Relaxed structures: Fm-3m Pt(111) on Pm-3m PrB6(111)

13 cells of Pt(111) on 3 of PrB6(111), with [3-41] along [1-21]; the film is strained by +0.9% and +0.9% in the plane and −1.1% along its normal. The learned potential PET-MAD placed the film on the substrate, for up to three pairs of terminations. DFT then relaxed up to 6 Å on each side of the interface, with the rest of the substrate held and the rest of the film rigid, and the same atoms of each slab alone.

The interface (B90Pr15Pt78), relaxed in r2SCAN+rVV10:
183
Lattice="0 10.1288 0 -8.7718 -5.0644 0 0 0 38.4" pbc="T T F"
B -5.845 -0.928 7.385
B -6.653 0.464 7.389
B -5.04 0.465 7.383
B -0.805 0.464 7.389
B -8.769 4.136 7.385
B -2.921 4.136 7.385
B -7.965 5.529 7.383
B -3.729 5.528 7.389
B -2.117 5.529 7.383
Pr -2.931 -1.689 7.796
Pr -5.855 3.375 7.796
Pr -0.007 3.375 7.796
B -6.707 -3.871 8.122
B -5.847 -2.386 8.117
B -7.911 1.193 8.122
B -3.783 1.194 8.122
B -2.063 1.193 8.122
B -2.924 2.679 8.117
B -4.987 6.257 8.122
B -0.859 6.258 8.122
B 0 7.743 8.117
B -6.716 -2.873 9.6
B -4.983 -2.874 9.602
B -2.924 0.69 9.604
B -7.907 2.19 9.602
B -3.792 2.191 9.6
B -2.059 2.19 9.602
B -5.848 5.754 9.604
B -0.001 5.754 9.604
B -0.868 7.255 9.6
Pr -5.846 -0.005 10.159
Pr -8.77 5.059 10.159
Pr -2.922 5.059 10.159
B -7.895 -2.193 10.577
B -3.804 -2.193 10.579
B -2.927 -0.671 10.579
B -6.728 2.872 10.579
B -4.971 2.871 10.577
B -0.88 2.871 10.579
B -5.851 4.393 10.579
B -0.003 4.393 10.579
B -2.047 7.936 10.577
B -7.899 -1.183 12.02
B -3.799 -1.182 12.02
B -2.051 -1.183 12.02
B -5.847 2.368 12.02
B 0.001 2.368 12.02
B -6.723 3.882 12.02
B -4.975 3.881 12.02
B -0.875 3.882 12.02
B -2.923 7.433 12.02
Pr -5.848 -3.376 12.533
Pr -2.924 1.688 12.533
Pr 0 6.753 12.533
B -8.768 -4.044 12.995
B -6.723 -0.51 12.986
B -4.968 -0.511 12.995
B -0.879 -0.504 12.994
B -5.844 1.014 12.994
B -7.893 4.564 12.985
B -3.808 4.558 12.995
B -2.048 4.558 12.994
B -2.928 6.078 12.985
B -5.855 -1.024 14.419
B -6.729 0.496 14.413
B -4.966 0.501 14.427
B -0.868 0.51 14.43
B -8.758 4.048 14.41
B -2.928 4.052 14.428
B -7.877 5.568 14.417
B -3.802 5.584 14.421
B -2.048 5.583 14.411
Pr -8.764 -1.674 15.052
Pr -5.854 3.371 15.055
Pr -2.91 8.425 15.056
B -5.868 -2.363 15.41
B -7.908 1.155 15.377
B -3.795 1.168 15.415
B -2.033 1.188 15.417
B -8.738 2.698 15.376
B -2.928 2.705 15.416
B -6.708 6.222 15.409
B -4.955 6.267 15.408
B -0.888 6.272 15.377
B -7.869 2.177 16.822
B -0.021 5.728 16.823
B -0.869 7.286 16.824
B -6.747 -2.88 16.861
B -4.962 -2.844 16.862
B -2.91 0.662 16.858
B -3.813 2.192 16.856
B -2.034 2.21 16.858
B -5.822 5.723 16.862
Pr -5.919 -0.039 17.238
Pr -8.694 5.016 17.235
Pr -2.919 5.149 17.245
B -2.885 -0.646 17.947
B -6.73 2.798 17.919
B -4.962 2.826 17.935
B -0.915 2.886 17.947
B -0.054 4.428 17.92
B -1.98 7.963 17.918
B -7.888 -2.234 17.974
B -3.827 -2.181 17.973
B -5.809 4.406 17.97
Pt -4.275 -0.724 19.595
Pt -1.51 -0.704 19.635
Pt -5.696 1.679 19.637
Pt -0.162 1.72 19.601
Pt -4.331 4.053 19.604
Pt -1.534 4.116 19.644
Pt -6.633 -1.963 19.718
Pt -7.961 0.29 19.658
Pt -7.943 3.084 19.675
Pt -6.677 5.369 19.708
Pt -4.229 6.72 19.717
Pt -1.611 6.774 19.669
Pt -2.917 1.687 19.922
Pt -8.557 -4.214 22.038
Pt -5.853 -3.375 21.986
Pt -7.899 -1.444 22.046
Pt -5.215 -0.615 22.036
Pt -7.201 1.309 22.028
Pt -6.507 4.009 22.043
Pt -3.781 4.828 22.041
Pt -1.116 5.565 22.033
Pt -3.152 7.567 22.046
Pt -0.467 8.29 22.035
Pt -2.493 0.11 22.073
Pt -4.51 2.113 22.067
Pt -1.771 2.839 22.076
Pt -7.427 -3.015 24.277
Pt -4.754 -2.222 24.272
Pt -6.768 -0.264 24.296
Pt -4.067 0.501 24.297
Pt -1.351 1.28 24.305
Pt -6.077 2.466 24.281
Pt -3.385 3.246 24.298
Pt -0.68 4.005 24.288
Pt -8.118 4.39 24.3
Pt -5.408 5.196 24.27
Pt -2.699 5.966 24.302
Pt -0.013 6.741 24.293
Pt -2.052 8.684 24.283
Pt -6.33 -1.841 26.508
Pt -3.631 -1.062 26.508
Pt -0.932 -0.283 26.508
Pt -8.354 0.106 26.508
Pt -5.655 0.886 26.508
Pt -2.957 1.665 26.508
Pt -0.258 2.444 26.508
Pt -7.68 2.833 26.508
Pt -4.981 3.613 26.508
Pt -2.282 4.392 26.508
Pt -7.005 5.56 26.508
Pt -4.306 6.34 26.508
Pt -1.607 7.119 26.508
Pt -8.582 -4.18 28.73
Pt -7.907 -1.453 28.73
Pt -5.208 -0.674 28.73
Pt -2.51 0.105 28.73
Pt -7.233 1.274 28.73
Pt -4.534 2.053 28.73
Pt -1.835 2.832 28.73
Pt -6.558 4.001 28.73
Pt -3.859 4.78 28.73
Pt -1.16 5.559 28.73
Pt -5.883 6.728 28.73
Pt -3.184 7.507 28.73
Pt -0.485 8.286 28.73
Pt -7.463 -3.012 30.992
Pt -4.764 -2.232 30.992
Pt -6.788 -0.285 30.992
Pt -4.089 0.494 30.992
Pt -1.39 1.274 30.992
Pt -6.113 2.442 30.992
Pt -3.414 3.222 30.992
Pt -0.715 4.001 30.992
Pt -8.137 4.39 30.992
Pt -5.439 5.169 30.992
Pt -2.739 5.948 30.992
Pt -0.04 6.728 30.992
Pt -2.065 8.675 30.992

The strained slab of Fm-3m Pt(111) alone (Pt78), relaxed in r2SCAN+rVV10:
78
Lattice="0 10.1288 0 -8.7718 -5.0644 0 0 0 25.6" pbc="T T F"
Pt -6.295 -1.819 7.206
Pt -3.596 -1.04 7.206
Pt -0.897 -0.261 7.206
Pt -8.32 0.129 7.206
Pt -5.621 0.908 7.206
Pt -2.922 1.687 7.206
Pt -0.223 2.466 7.206
Pt -7.645 2.856 7.206
Pt -4.946 3.635 7.206
Pt -2.247 4.414 7.206
Pt -6.97 5.583 7.206
Pt -4.271 6.362 7.206
Pt -1.572 7.141 7.206
Pt -8.543 -4.16 9.468
Pt -7.869 -1.433 9.468
Pt -5.17 -0.653 9.468
Pt -2.471 0.126 9.468
Pt -7.194 1.294 9.468
Pt -4.495 2.074 9.468
Pt -1.796 2.853 9.468
Pt -6.519 4.021 9.468
Pt -3.82 4.801 9.468
Pt -1.121 5.58 9.468
Pt -5.845 6.749 9.468
Pt -3.145 7.528 9.468
Pt -0.446 8.307 9.468
Pt -7.418 -2.991 11.69
Pt -4.72 -2.212 11.69
Pt -6.744 -0.264 11.69
Pt -4.045 0.515 11.69
Pt -1.346 1.294 11.69
Pt -8.768 1.683 11.69
Pt -6.069 2.463 11.69
Pt -3.37 3.242 11.69
Pt -0.671 4.021 11.69
Pt -8.093 4.41 11.69
Pt -5.394 5.19 11.69
Pt -2.695 5.969 11.69
Pt -2.02 8.696 11.69
Pt -6.292 -1.823 13.911
Pt -3.593 -1.044 13.911
Pt -0.894 -0.264 13.911
Pt -8.316 0.125 13.911
Pt -5.617 0.904 13.911
Pt -2.919 1.683 13.911
Pt -0.22 2.463 13.911
Pt -7.642 2.852 13.911
Pt -4.943 3.631 13.911
Pt -2.244 4.41 13.911
Pt -6.967 5.579 13.911
Pt -4.268 6.358 13.911
Pt -1.569 7.137 13.911
Pt -8.544 -4.161 16.132
Pt -7.87 -1.434 16.132
Pt -5.171 -0.655 16.132
Pt -2.471 0.124 16.132
Pt -7.195 1.293 16.132
Pt -4.496 2.072 16.132
Pt -1.797 2.851 16.132
Pt -6.52 4.02 16.132
Pt -3.821 4.799 16.132
Pt -1.122 5.578 16.132
Pt -5.845 6.747 16.132
Pt -3.146 7.526 16.132
Pt -0.447 8.305 16.132
Pt -7.425 -2.993 18.394
Pt -4.726 -2.214 18.394
Pt -6.75 -0.266 18.394
Pt -4.051 0.513 18.394
Pt -1.352 1.292 18.394
Pt -6.075 2.461 18.394
Pt -3.376 3.24 18.394
Pt -0.677 4.019 18.394
Pt -8.1 4.409 18.394
Pt -5.401 5.188 18.394
Pt -2.701 5.967 18.394
Pt -0.002 6.746 18.394
Pt -2.027 8.694 18.394
